Relaxed surfaces of RuNbO4 (I41md)

Miller indices refer to the conventional cell with roughly a = 6.9 Å, c = 5.9 Å. A slab's termination, or an adsorbate's site, needn't be the most stable one. Unless it was free, the lattice is the bulk crystal's, which may come from another functional.

A (100) slab (6 Nb, 24 O and 6 Ru atoms, net moment 6 μB), relaxed in r2SCAN:
36
Lattice="5.8109 0 0 0 6.7929 0 0 0 24.4613" pbc="T T F"
O 0.004 3.396 7.549
O 2.864 3.396 7.501
Nb 4.309 3.396 8.609
O 4.253 1.299 8.68
O 1.483 1.414 8.738
O 1.483 5.379 8.738
O 4.253 5.494 8.68
Ru 0.032 0 8.837
Ru 1.436 3.396 8.866
Nb 2.777 0 9.075
O 2.918 3.396 10.203
O 5.742 3.396 10.221
O 5.761 0 10.741
O 2.822 0 10.922
Nb 1.157 0 12.231
Ru 4.362 0 12.231
O 1.396 1.994 12.231
O 4.357 1.961 12.231
Ru 2.908 3.396 12.231
Nb 5.628 3.396 12.231
O 1.396 4.799 12.231
O 4.357 4.832 12.231
O 2.822 0 13.539
O 5.761 0 13.72
O 5.742 3.396 14.24
O 2.918 3.396 14.258
Nb 2.777 0 15.386
Ru 0.032 0 15.624
Ru 1.436 3.396 15.595
O 1.483 1.414 15.723
O 1.483 5.379 15.723
O 4.253 1.299 15.781
O 4.253 5.494 15.781
Nb 4.309 3.396 15.852
O 0.004 3.396 16.912
O 2.864 3.396 16.96

A (100) slab with H added as an adsorbate (1 H, 12 Nb, 48 O and 12 Ru atoms, net moment 11 μB), relaxed in r2SCAN with the first 44 atoms held:
73
Lattice="5.8109 6.7929 0 -5.8109 6.7929 0 0 0 24.4613" pbc="T T F"
O 0.004 3.396 6.299
O 2.864 3.396 6.251
O 0.004 10.189 6.299
O 2.864 10.189 6.251
Nb -1.501 3.396 7.359
O -1.558 5.494 7.43
O 4.253 5.494 7.43
O -1.558 8.092 7.43
O 4.253 8.092 7.43
Nb -1.501 10.189 7.359
O -4.328 5.379 7.488
O 1.483 5.379 7.488
O -4.328 8.206 7.488
O 1.483 8.206 7.488
Ru 1.436 3.396 7.616
Ru -5.779 6.793 7.587
Ru 0.032 6.793 7.587
Ru 1.436 10.189 7.616
Nb -3.034 6.793 7.825
Nb 2.777 6.793 7.825
O -2.893 3.396 8.953
O -0.069 3.396 8.971
O -2.893 10.189 8.953
O -0.069 10.189 8.971
O -0.05 6.793 9.491
O 5.761 6.793 9.491
O -2.989 6.793 9.672
O 2.822 6.793 9.672
O -1.454 1.961 10.981
O 1.396 1.994 10.981
Ru -2.902 3.396 10.981
Nb -0.183 3.396 10.981
O -1.454 4.832 10.981
O 1.396 4.799 10.981
Nb -4.654 6.793 10.981
Ru -1.449 6.793 10.981
Nb 1.157 6.793 10.981
Ru 4.362 6.793 10.981
O -1.454 8.754 10.981
O 1.396 8.787 10.981
Ru -2.902 10.189 10.981
Nb -0.183 10.189 10.981
O -1.454 11.625 10.981
O 1.396 11.592 10.981
O -2.992 6.792 12.285
O 2.82 6.795 12.284
O -0.053 6.79 12.472
O 5.758 6.796 12.472
O -2.883 3.396 12.952
O -0.074 3.395 12.989
O -2.875 10.188 12.975
O -0.044 10.189 12.976
Nb -3.063 6.799 14.13
Nb 2.75 6.788 14.13
Ru 1.435 3.397 14.326
Ru 0.002 0.003 14.383
Ru 0.001 6.788 14.383
Ru 1.452 10.189 14.361
Nb -1.747 3.397 14.53
O -4.341 5.378 14.488
O 1.471 5.368 14.476
O -1.596 5.475 14.529
O 4.216 5.508 14.548
O 4.216 8.111 14.531
O -4.342 8.218 14.48
O 1.47 8.207 14.489
O -1.595 8.077 14.55
Nb -1.593 10.188 14.626
O -0.062 10.189 15.637
O -0.065 3.403 15.711
O 2.83 3.397 15.818
O 2.852 10.189 15.887
H 0.183 3.383 16.638
